Relaxed surfaces of Sc5Sb4Te (Immm)

Miller indices refer to the conventional cell with roughly a = 4.2 Å, b = 5.9 Å, c = 20.8 Å. A slab's termination, or an adsorbate's site, needn't be the most stable one. Unless it was free, the lattice is the bulk crystal's, which may come from another functional.

A (010) slab with Te2 beyond the crystal's formula (Sb32Sc40Te10), relaxed in r2SCAN+rVV10:
82
Lattice="4.1453 0 0 0 41.4358 0 0 0 29.5345" pbc="T T F"
Te 2.073 33.127 8.192
Te 0 0.015 10.187
Sb 0 4.174 10.209
Sb 0 8.307 10.238
Sb 0 12.415 10.238
Sb 0 16.55 10.203
Te 0 20.709 10.187
Sb 0 24.869 10.202
Sb 0 28.999 10.218
Sb 0 37.278 10.19
Sc 2.073 31.071 10.395
Sc 2.073 35.176 10.438
Sc 2.073 10.36 10.526
Sc 2.073 26.954 10.538
Sb 0 33.129 10.506
Sc 2.073 39.248 10.51
Sc 2.073 2.204 10.579
Sc 2.073 6.253 10.554
Sc 2.073 14.47 10.552
Sc 2.073 18.52 10.579
Sc 2.073 22.903 10.58
Sc 0 0.02 13.21
Sc 0 4.146 13.231
Sc 0 8.212 13.221
Sc 0 12.512 13.222
Sc 0 16.579 13.225
Sc 0 20.713 13.195
Sc 0 24.847 13.224
Sc 0 28.926 13.209
Sc 0 37.287 13.231
Te 2.073 31.065 13.341
Sb 2.073 39.382 13.304
Sb 2.073 2.07 13.382
Sb 2.073 6.208 13.383
Te 2.073 10.362 13.373
Sb 2.073 14.515 13.381
Sb 2.073 18.657 13.379
Sb 2.073 22.769 13.379
Sb 2.073 26.916 13.371
Sc 0 33.219 13.354
Sb 2.073 35.233 13.35
Te 0 0.012 16.194
Sb 0 4.161 16.163
Sb 0 8.308 16.155
Sb 0 12.42 16.156
Sb 0 16.562 16.154
Te 0 20.715 16.162
Sb 0 24.869 16.151
Sb 0 29.007 16.152
Sb 0 33.13 16.23
Sb 0 37.28 16.184
Sc 2.073 39.293 16.181
Sc 2.073 2.15 16.325
Sc 2.073 6.23 16.311
Sc 2.073 10.364 16.339
Sc 2.073 14.498 16.31
Sc 2.073 18.565 16.313
Sc 2.073 22.865 16.314
Sc 2.073 26.931 16.303
Sc 2.073 31.057 16.324
Sc 2.073 35.226 16.304
Sc 0 4.123 18.996
Sc 0 8.174 18.955
Sc 0 12.557 18.955
Sc 0 16.607 18.982
Sc 0 20.717 19.009
Sc 0 24.823 18.981
Sc 0 28.873 18.955
Sc 0 33.265 19.024
Sb 2.073 39.384 19.029
Sc 0 0.006 19.139
Sc 0 37.337 19.096
Sb 2.073 2.078 19.317
Sb 2.073 6.208 19.332
Te 2.073 10.368 19.348
Sb 2.073 14.527 19.331
Sb 2.073 18.662 19.296
Sb 2.073 22.77 19.296
Sb 2.073 26.903 19.325
Te 2.073 31.061 19.348
Sb 2.073 35.235 19.344
Te 0 39.386 21.343
